Relaxed crystal structures

Fe5Co2P (I4/mmm), relaxed in r2SCAN:
{"group": "I4/mmm", "cell": {"a": 5.811, "c": 5.425}, "sites": [["P", "2a", 0, 0, 0], ["Fe", "2b", 0, 0, 0.5], ["Co", "4c", 0, 0.5, 0], ["Fe", "8f", 0.25, 0.25, 0.25]]}

Fe5Si2P (Cmcm), relaxed in r2SCAN:
{"group": "Cmcm", "cell": {"a": 11.44, "b": 6.708, "c": 4.673}, "sites": [["Fe", "8e", 0.3375, 0, 0], ["Fe", "4c", 0, 0.2526, 0.25], ["Fe", "8g", 0.1175, 0.8798, 0.25], ["Si", "8g", 0.1988, 0.1971, 0.25], ["P", "4c", 0, 0.6109, 0.25]]}

Fe5Si3 (Cmcm), relaxed in r2SCAN:
{"group": "Cmcm", "cell": {"a": 11.506, "b": 6.797, "c": 4.67}, "sites": [["Fe", "8e", 0.3308, 0, 0], ["Fe", "4c", 0, 0.2471, 0.25], ["Fe", "8g", 0.1127, 0.8819, 0.25], ["Si", "8g", 0.1981, 0.1998, 0.25], ["Si", "4c", 0, 0.5976, 0.25]]}

Fe5Co2P (Cmcm), relaxed in r2SCAN:
{"group": "Cmcm", "cell": {"a": 2.983, "b": 8.874, "c": 14.058}, "sites": [["Fe", "4c", 0, 0.9522, 0.25], ["Co", "8f", 0, 0.2594, 0.3463], ["Fe", "8f", 0, 0.5482, 0.4031], ["Fe", "8f", 0, 0.8525, 0.4688], ["P", "4c", 0, 0.6563, 0.25]]}

Mn2Co5P (P4/mmm), relaxed in r2SCAN:
{"group": "P4/mmm", "cell": {"a": 3.997, "c": 5.63}, "sites": [["P", "1a", 0, 0, 0], ["Mn", "1c", 0.5, 0.5, 0], ["Mn", "1b", 0, 0, 0.5], ["Co", "1d", 0.5, 0.5, 0.5], ["Co", "4i", 0, 0.5, 0.2477]]}

Co5Ni2P (Cmcm), relaxed in r2SCAN:
{"group": "Cmcm", "cell": {"a": 3.465, "b": 7.819, "c": 12.741}, "sites": [["Co", "4c", 0, 0.9547, 0.25], ["Ni", "8f", 0, 0.2534, 0.3465], ["Co", "8f", 0, 0.5466, 0.4108], ["Co", "8f", 0, 0.8514, 0.4681], ["P", "4c", 0, 0.6603, 0.25]]}

Mn5Be2P (I4/mcm), relaxed in r2SCAN:
{"group": "I4/mcm", "cell": {"a": 5.981, "c": 10.475}, "sites": [["Mn", "4c", 0, 0, 0], ["Mn", "16l", 0.1618, 0.6618, 0.1487], ["Be", "8h", 0.3742, 0.8742, 0], ["P", "4a", 0, 0, 0.25]]}

Fe5Be2P (I4/mcm), relaxed in r2SCAN:
{"group": "I4/mcm", "cell": {"a": 5.708, "c": 10.279}, "sites": [["Fe", "4c", 0, 0, 0], ["Fe", "16l", 0.1662, 0.6662, 0.1482], ["Be", "8h", 0.3725, 0.8725, 0], ["P", "4a", 0, 0, 0.25]]}

Fe5Zn2P (I4/mcm), relaxed in r2SCAN:
{"group": "I4/mcm", "cell": {"a": 6.11, "c": 10.606}, "sites": [["Fe", "4c", 0, 0, 0], ["Fe", "16l", 0.1585, 0.6585, 0.1648], ["Zn", "8h", 0.362, 0.862, 0], ["P", "4a", 0, 0, 0.25]]}

Fe5Si2P (I4/mcm), relaxed in r2SCAN:
{"group": "I4/mcm", "cell": {"a": 5.884, "c": 10.659}, "sites": [["Fe", "4c", 0, 0, 0], ["Fe", "16l", 0.1636, 0.6636, 0.1546], ["Si", "8h", 0.3605, 0.8605, 0], ["P", "4a", 0, 0, 0.25]]}

Fe5Be2P (I4/mmm), relaxed in r2SCAN:
{"group": "I4/mmm", "cell": {"a": 5.119, "c": 6.389}, "sites": [["P", "2a", 0, 0, 0], ["Fe", "2b", 0, 0, 0.5], ["Be", "4c", 0, 0.5, 0], ["Fe", "8f", 0.25, 0.25, 0.25]]}

Fe5Be2P (Ima2), relaxed in r2SCAN:
{"group": "Ima2", "cell": {"a": 4.432, "b": 8.69, "c": 8.598}, "sites": [["Fe", "4a", 0, 0, 0], ["Fe", "4b", 0.25, 0.0728, 0.274], ["Fe", "4b", 0.25, 0.2165, 0.5747], ["Fe", "4b", 0.25, 0.576, 0.2142], ["Fe", "4b", 0.25, 0.7195, 0.9237], ["Be", "4a", 0, 0, 0.4941], ["Be", "4b", 0.25, 0.6634, 0.6621], ["P", "4b", 0.25, 0.168, 0.8344]]}

Fe5Be2P (Fmmm), relaxed in r2SCAN:
{"group": "Fmmm", "cell": {"a": 12.148, "b": 12.344, "c": 4.453}, "sites": [["Fe", "8i", 0, 0, 0.2533], ["Fe", "16o", 0.1028, 0.1787, 0], ["Fe", "16o", 0.3227, 0.1047, 0], ["Be", "8f", 0.25, 0.25, 0.25], ["Be", "8h", 0, 0.3343, 0], ["P", "8g", 0.164, 0, 0]]}
